Relaxed structures: Ra2PdO3

One point defect at a time was put into Ra2PdO3: O vacancy (next to 2 Pd); O vacancy (next to 1 Pd). The perfect cell has 30 atoms. Its lattice was held, and the atoms relaxed.

A neutral O vacancy (next to 2 Pd) in Ra2PdO3 (Immm), 30-atom cell, relaxed in r2SCAN:
{"group": "C2/m", "cell": {"a": 12.703, "b": 13.619, "c": 9.017, "beta": 133.47}, "sites": [["O", "4h", 0, 0.1522, 0.5], ["O", "4i", 0.0975, 0.5, 0.3999], ["O", "4i", 0.2029, 0, 0.7939], ["O", "8j", 0.1005, 0.348, 0.8997], ["O", "8j", 0.1883, 0.1523, 0.2813], ["Pd", "2c", 0, 0, 0.5], ["Pd", "4i", 0.1005, 0.5, 0.8992], ["Pd", "4i", 0.1864, 0, 0.2785], ["Ra", "4h", 0, 0.3574, 0.5], ["Ra", "8j", 0.1024, 0.1473, 0.8964], ["Ra", "8j", 0.1994, 0.356, 0.3034]]}

A neutral O vacancy (next to 2 Pd) in Ra2PdO3 (Immm), 30-atom cell, relaxed in PBEsol:
{"group": "C2/m", "cell": {"a": 12.567, "b": 13.453, "c": 8.923, "beta": 133.37}, "sites": [["O", "4h", 0, 0.1526, 0.5], ["O", "4i", 0.0921, 0.5, 0.3928], ["O", "4i", 0.2023, 0, 0.7903], ["O", "8j", 0.1015, 0.3474, 0.9017], ["O", "8j", 0.189, 0.1529, 0.2824], ["Pd", "2c", 0, 0, 0.5], ["Pd", "4i", 0.1029, 0.5, 0.9026], ["Pd", "4i", 0.1885, 0, 0.2814], ["Ra", "4h", 0, 0.3572, 0.5], ["Ra", "8j", 0.1016, 0.1464, 0.8972], ["Ra", "8j", 0.1992, 0.356, 0.3041]]}

A neutral O vacancy (next to 1 Pd) in Ra2PdO3 (Immm), 30-atom cell, relaxed in r2SCAN:
29
Lattice="8.0027 -4.1548 0 4.0013 8.3097 0 6.002 2.0774 6.8096" pbc="T T T"
Pd 3.99 0.001 0.012
O 4.007 2.048 0.048
O 3.996 6.262 0.048
Pd 4.013 8.309 0.012
O 8.003 2.077 0.069
Pd 4.001 4.155 0.247
Ra 10.003 6.232 1.895
Ra 9.932 -2.126 1.977
O 8.036 0.02 2.04
Ra 6.054 1.995 1.986
Ra 9.951 2.16 1.986
O 7.969 4.134 2.04
Ra 6.073 6.281 1.977
O 3.954 -0.016 2.074
O 12.052 4.171 2.074
O 10.003 6.232 4.446
O 5.971 2.067 4.736
O 10.034 2.088 4.736
O 13.964 2.076 4.714
O 14.045 6.233 4.714
Ra 7.932 -0.051 4.859
Ra 12.004 0 4.922
Ra 8.074 4.206 4.859
Ra 11.955 4.221 4.871
Ra 8.052 8.243 4.871
O 9.964 -0.022 6.749
O 14.044 0.022 6.749
Pd 14.013 2.087 6.777
Pd 13.996 6.222 6.777

A neutral O vacancy (next to 1 Pd) in Ra2PdO3 (Immm), 30-atom cell, relaxed in PBEsol:
29
Lattice="7.915 -4.1195 0 3.9575 8.2391 0 5.9363 2.0598 6.7263" pbc="T T T"
Pd 0.023 0.004 0.003
Pd 3.935 -0.004 0.003
O 3.949 2.031 0.065
O 7.915 2.06 0.062
Pd 3.958 4.12 0.059
O 3.966 6.209 0.065
Ra 9.825 -2.101 1.945
Ra 5.979 1.982 1.948
Ra 9.851 2.138 1.948
Ra 6.005 6.22 1.945
Ra 9.894 6.179 1.912
O 7.936 0.037 2.031
O 7.894 4.082 2.031
O 3.897 -0.019 2.059
O 11.933 4.139 2.059
O 9.894 6.179 4.473
O 13.825 2.049 4.642
O 13.878 6.19 4.642
O 5.913 2.058 4.659
O 9.917 2.061 4.659
Ra 7.876 -0.026 4.8
Ra 7.954 4.145 4.8
Ra 11.839 4.155 4.808
Ra 7.948 8.204 4.808
Ra 11.873 0 4.879
O 13.842 0.023 6.715
Pd 13.866 2.071 6.693
Pd 13.837 6.168 6.693
O 13.861 8.216 6.715
